Relaxed crystal structures

LiSmSe2 (I41/amd), relaxed in r2SCAN:
{"group": "I4_1/amd", "origin": 2, "cell": {"a": 5.787, "c": 11.756}, "sites": [["Li", "4a", 0, 0.75, 0.125], ["Sm", "4b", 0, 0.25, 0.375], ["Se", "8e", 0, 0.25, 0.1276]]}

Li5CSe2 (I4/m), relaxed in r2SCAN:
{"group": "I4/m", "cell": {"a": 9.303, "c": 6.117}, "sites": [["C", "4e", 0, 0, 0.1019], ["Se", "8h", 0.1955, 0.3928, 0], ["Li", "16i", 0.0958, 0.1954, 0.2585], ["Li", "4d", 0, 0.5, 0.25]]}

Li5CSe2 (Immm), relaxed in r2SCAN:
{"group": "Immm", "cell": {"a": 4.108, "b": 4.443, "c": 29.332}, "sites": [["C", "4g", 0, 0.1398, 0], ["Se", "4i", 0, 0, 0.4027], ["Se", "4i", 0, 0, 0.1991], ["Li", "4j", 0.5, 0, 0.0468], ["Li", "4j", 0.5, 0, 0.4545], ["Li", "4j", 0.5, 0, 0.1473], ["Li", "4j", 0.5, 0, 0.351], ["Li", "4j", 0.5, 0, 0.2509]]}

Li5CSe2 (C2/m), relaxed in r2SCAN:
{"group": "I2/m", "cell": {"a": 4.221, "b": 4.167, "c": 29.923, "beta": 93.02}, "sites": [["C", "4i", 0.8941, 0, 0.0139], ["Se", "4i", 0.0579, 0, 0.4009], ["Se", "4i", 0.98, 0, 0.1996], ["Li", "4i", 0.4258, 0, 0.5501], ["Li", "4i", 0.5502, 0, 0.9519], ["Li", "4i", 0.4599, 0, 0.6493], ["Li", "4i", 0.5403, 0, 0.8507], ["Li", "4i", 0.5011, 0, 0.7503]]}

Li5CSe2 (C2/m), relaxed in PBEsol:
{"group": "I2/m", "cell": {"a": 4.189, "b": 4.137, "c": 29.729, "beta": 93.09}, "sites": [["C", "4i", 0.893, 0, 0.0141], ["Se", "4i", 0.0577, 0, 0.4009], ["Se", "4i", 0.9807, 0, 0.1997], ["Li", "4i", 0.4249, 0, 0.5498], ["Li", "4i", 0.5497, 0, 0.9519], ["Li", "4i", 0.4612, 0, 0.6492], ["Li", "4i", 0.5389, 0, 0.8506], ["Li", "4i", 0.5001, 0, 0.7503]]}

Li5CSe2 (C2/m), relaxed in PBEsol:
{"group": "C2/m", "cell": {"a": 5.982, "b": 5.786, "c": 14.888, "beta": 98.13}, "sites": [["C", "4i", 0.0968, 0, 0.0231], ["Se", "4i", 0.6433, 0, 0.1959], ["Se", "4i", 0.2143, 0, 0.3986], ["Li", "8j", 0.3529, 0.2422, 0.0944], ["Li", "8j", 0.429, 0.2498, 0.2971], ["Li", "4h", 0, 0.25, 0.5]]}

Li5CSe2 (C2/m), relaxed in r2SCAN:
{"group": "C2/m", "cell": {"a": 6.023, "b": 5.834, "c": 14.997, "beta": 98.31}, "sites": [["C", "4i", 0.0957, 0, 0.0228], ["Se", "4i", 0.642, 0, 0.1964], ["Se", "4i", 0.2141, 0, 0.3988], ["Li", "8j", 0.3512, 0.243, 0.0951], ["Li", "8j", 0.4284, 0.2497, 0.2976], ["Li", "4h", 0, 0.2493, 0.5]]}
